Relaxed structures: I4/m CsAgO(110) on Pm-3m PbTiO3(110)

2 cells of CsAgO(110) on 4 of PbTiO3(110), with [1-1-1] along [001]; the film is strained by +4.2% and −4.8% in the plane and +0.4% along its normal. The learned potential PET-MAD placed the film on the substrate, for up to three pairs of terminations. DFT then relaxed up to 6 Å on each side of the interface, with the rest of the substrate held and the rest of the film rigid, and the same atoms of each slab alone.

The interface (24 Ag, 24 Cs, 108 O, 28 Pb and 28 Ti atoms), relaxed in r2SCAN+rVV10:
212
Lattice="-7.8592 0 0 -3.9296 -11.1145 0 0 0 56" pbc="T T F"
O -9.811 -7.281 7.515
O -5.882 -7.281 7.515
O -5.882 -1.724 7.515
O -1.952 -1.724 7.515
Pb -7.841 -6.163 7.974
Pb -3.912 -6.163 7.974
Pb -7.841 -0.605 7.974
Pb -3.912 -0.605 7.974
O -7.85 -8.257 8.97
O -3.921 -8.257 8.97
O -7.85 -2.7 8.97
O -3.921 -2.7 8.97
Ti -9.809 -8.277 9.149
Ti -5.879 -8.277 9.149
Ti -5.879 -2.72 9.149
Ti -1.95 -2.72 9.149
O -9.815 -9.889 10.126
O -5.886 -9.889 10.126
O -5.886 -4.332 10.126
O -1.956 -4.332 10.126
O -9.826 -7.032 10.422
O -5.897 -7.032 10.422
O -5.897 -1.474 10.422
O -1.967 -1.474 10.422
Ti -9.736 -10.966 11.625
Ti -5.807 -10.966 11.625
Ti -9.736 -5.409 11.625
Ti -5.807 -5.409 11.625
Pb -7.815 -8.081 11.842
Pb -3.885 -8.081 11.842
O -7.867 -5.603 11.764
O -3.938 -5.603 11.764
Pb -7.815 -2.523 11.842
Pb -3.885 -2.523 11.842
O -7.867 -0.045 11.764
O -3.938 -0.045 11.764
O -9.824 -9.725 13.084
O -5.894 -9.725 13.084
O -9.824 -6.947 13.084
O -5.894 -6.947 13.084
O -5.894 -4.168 13.084
O -1.965 -4.168 13.084
O -5.894 -1.389 13.084
O -1.965 -1.389 13.084
Ti -9.824 -8.336 14.473
O -7.859 -8.336 14.473
Ti -5.894 -8.336 14.473
O -3.93 -8.336 14.473
Pb -7.859 -5.557 14.473
Pb -3.93 -5.557 14.473
O -7.859 -2.779 14.473
Ti -5.894 -2.779 14.473
O -3.93 -2.779 14.473
Ti -1.965 -2.779 14.473
Pb -3.93 0 14.473
Pb 0 0 14.473
O -9.824 -9.725 15.863
O -5.894 -9.725 15.863
O -9.824 -6.947 15.863
O -5.894 -6.947 15.863
O -5.894 -4.168 15.863
O -1.965 -4.168 15.863
O -5.894 -1.389 15.863
O -1.965 -1.389 15.863
Pb -7.859 -8.336 17.252
Pb -3.93 -8.336 17.252
O -7.859 -5.557 17.252
Ti -5.894 -5.557 17.252
O -3.93 -5.557 17.252
Ti -1.965 -5.557 17.252
Pb -7.859 -2.779 17.252
Pb -3.93 -2.779 17.252
Ti -5.894 0 17.252
O -3.93 0 17.252
Ti -1.965 0 17.252
O 0 0 17.252
O -9.824 -9.725 18.641
O -5.894 -9.725 18.641
O -9.824 -6.947 18.641
O -5.894 -6.947 18.641
O -5.894 -4.168 18.641
O -1.965 -4.168 18.641
O -5.894 -1.389 18.641
O -1.965 -1.389 18.641
Ti -9.824 -8.336 20.031
O -7.859 -8.336 20.031
Ti -5.894 -8.336 20.031
O -3.93 -8.336 20.031
Pb -7.859 -5.557 20.031
Pb -3.93 -5.557 20.031
O -7.859 -2.779 20.031
Ti -5.894 -2.779 20.031
O -3.93 -2.779 20.031
Ti -1.965 -2.779 20.031
Pb -3.93 0 20.031
Pb 0 0 20.031
O -5.912 -6.996 21.403
O -9.852 -6.941 21.372
O -5.885 -4.196 21.444
O -5.833 -1.431 21.407
O -2.047 -1.404 21.402
O -5.904 -9.763 21.463
O -9.83 -9.738 21.453
O -1.998 -4.163 21.466
Pb -3.871 -8.136 22.703
Pb -3.945 -2.612 22.698
O -7.869 -0.156 22.691
Ti -5.809 -11.072 22.817
Pb -7.8 -8.188 22.811
O -3.954 -5.719 22.794
O -7.881 -5.578 22.758
Ti -9.763 -5.491 22.82
Pb -7.778 -2.672 22.775
Ti -9.877 -11.007 22.873
Ti -5.887 -5.487 22.859
O -3.937 -0.033 22.948
O -9.793 -7.101 24.008
O -5.899 -7.086 24.149
O -2.047 -1.557 24.105
O -5.864 -1.521 24.127
O -9.896 -9.96 24.341
O -5.798 -4.371 24.309
O -5.824 -10.018 24.396
O -2.21 -4.437 24.383
Pb -7.863 -10.97 25.328
O -7.895 -8.688 25.34
O -7.892 -3.071 25.261
Ti -5.659 -8.374 25.412
Ti -9.755 -8.178 25.446
Ti -1.833 -2.788 25.403
Pb -3.977 -5.34 25.545
Ti -5.96 -2.671 25.518
O -3.82 -8.395 25.569
O -4.106 -3.043 25.841
O -9.487 -7.104 26.872
O -1.784 -1.987 27.011
O -6.376 -1.776 27.035
O -6.051 -7.771 27.06
Pb -7.48 -6.084 27.056
Pb -0.26 -0.362 27.124
Cs -4.058 -1.763 28.815
O -7.313 -6.076 29.349
Cs -8.619 -3.411 29.384
O -0.807 -0.459 29.393
Cs -10.27 -7.359 29.521
Ag -5.368 -5.277 29.472
Cs -6.303 -8.988 29.576
O -3.474 -4.559 29.628
Ag -10.696 -10.829 29.694
O -8.829 -10.063 29.81
Ag -7.273 -6.12 31.446
Ag -1.045 -0.539 31.468
Ag -3.469 -4.566 31.652
Ag -9.036 -10.11 31.814
O -7.225 -6.163 33.492
O -1.243 -0.581 33.507
Ag -5.328 -5.393 33.62
Ag -11.142 -10.912 33.688
O -3.438 -4.604 33.705
O -9.252 -10.136 33.839
Cs -6.405 -8.996 33.804
Cs -9.979 -7.269 33.794
Cs -8.37 -3.439 33.804
Cs -4.085 -1.711 33.794
Cs -9.003 -10.042 36.603
Cs -7.387 -6.208 36.614
Cs -3.108 -4.484 36.603
Cs -1.493 -0.65 36.614
Ag -4.267 -8.12 36.732
O -10.221 -7.354 36.745
Ag -6.232 -2.563 36.732
O -4.326 -1.797 36.745
O -6.167 -8.893 36.758
O -8.132 -3.335 36.758
Ag -6.178 -8.909 38.803
Ag -10.205 -7.352 38.789
Ag -8.143 -3.352 38.803
Ag -4.311 -1.795 38.789
O -6.162 -8.898 40.849
O -10.216 -7.363 40.832
O -8.127 -3.34 40.849
O -4.322 -1.806 40.832
Ag -4.26 -8.13 40.862
Ag -6.225 -2.572 40.862
Cs -8.997 -10.047 40.981
Cs -7.388 -6.217 40.992
Cs -3.103 -4.49 40.981
Cs -1.493 -0.66 40.992
Cs -6.405 -8.986 43.801
Cs -9.985 -7.263 43.791
Cs -8.37 -3.429 43.801
Cs -4.091 -1.706 43.791
Ag -11.144 -10.899 43.919
O -9.238 -10.133 43.932
O -7.15 -6.114 43.946
Ag -5.249 -5.342 43.919
O -3.344 -4.576 43.932
O -1.255 -0.557 43.946
Ag -9.229 -10.11 45.979
Ag -7.161 -6.136 45.992
Ag -3.335 -4.552 45.979
Ag -1.267 -0.578 45.992
Ag -11.146 -10.897 48.046
O -9.249 -10.09 48.018
O -7.144 -6.152 48.032
Ag -5.251 -5.34 48.046
O -3.355 -4.532 48.018
O -1.249 -0.595 48.032
Cs -9.891 -7.191 48.439
Cs -3.997 -1.634 48.439
Cs -6.509 -9.05 48.457
Cs -8.474 -3.493 48.457

The strained slab of I4/m CsAgO(110) alone (24 Ag, 24 Cs and 24 O atoms), relaxed in r2SCAN+rVV10:
72
Lattice="-7.8592 0 0 -3.9296 -11.1145 0 0 0 33.6" pbc="T T F"
Cs -6.524 -9.066 7.228
Cs -9.891 -7.2 7.25
Cs -8.489 -3.51 7.224
Cs -3.994 -1.64 7.228
Ag -11.153 -10.911 7.549
O -9.261 -10.106 7.557
O -7.15 -6.16 7.561
Ag -5.259 -5.352 7.55
O -3.369 -4.545 7.556
O -1.255 -0.603 7.558
Ag -9.256 -10.124 9.601
Ag -7.149 -6.146 9.604
Ag -3.363 -4.563 9.601
Ag -1.256 -0.589 9.602
O -9.25 -10.136 11.646
O -7.15 -6.136 11.65
O -3.354 -4.579 11.646
O -1.258 -0.579 11.648
Ag -11.148 -10.915 11.666
Ag -5.252 -5.358 11.668
Cs -6.411 -8.999 11.804
Cs -9.985 -7.271 11.793
Cs -8.375 -3.441 11.804
Cs -4.091 -1.714 11.793
Cs -9.008 -10.044 14.603
Cs -7.393 -6.21 14.613
Cs -3.114 -4.487 14.603
Cs -1.498 -0.653 14.613
Ag -4.272 -8.123 14.731
O -10.226 -7.357 14.745
Ag -6.237 -2.566 14.731
O -4.332 -1.8 14.745
O -6.173 -8.896 14.758
O -8.137 -3.338 14.758
Ag -6.183 -8.912 16.803
Ag -10.21 -7.355 16.789
Ag -8.148 -3.355 16.803
Ag -4.316 -1.798 16.789
O -6.167 -8.9 18.849
O -10.222 -7.366 18.832
O -8.132 -3.343 18.849
O -4.327 -1.808 18.832
Ag -4.266 -8.133 18.861
Ag -6.23 -2.575 18.861
Cs -9.002 -10.05 18.981
Cs -7.393 -6.22 18.991
Cs -3.108 -4.493 18.981
Cs -1.499 -0.663 18.991
Cs -6.41 -8.989 21.801
Cs -9.991 -7.266 21.79
Cs -8.375 -3.432 21.801
Cs -4.096 -1.709 21.79
Ag -11.149 -10.902 21.919
O -9.243 -10.136 21.932
O -7.155 -6.117 21.945
Ag -5.255 -5.345 21.919
O -3.349 -4.578 21.932
O -1.261 -0.56 21.945
Ag -9.235 -10.112 23.979
Ag -7.167 -6.138 23.992
Ag -3.341 -4.555 23.979
Ag -1.272 -0.581 23.992
Ag -11.151 -10.9 26.046
O -9.255 -10.092 26.017
O -7.149 -6.155 26.032
Ag -5.256 -5.343 26.046
O -3.361 -4.535 26.017
O -1.255 -0.598 26.032
Cs -9.896 -7.194 26.439
Cs -4.002 -1.637 26.439
Cs -6.515 -9.053 26.456
Cs -8.48 -3.496 26.456
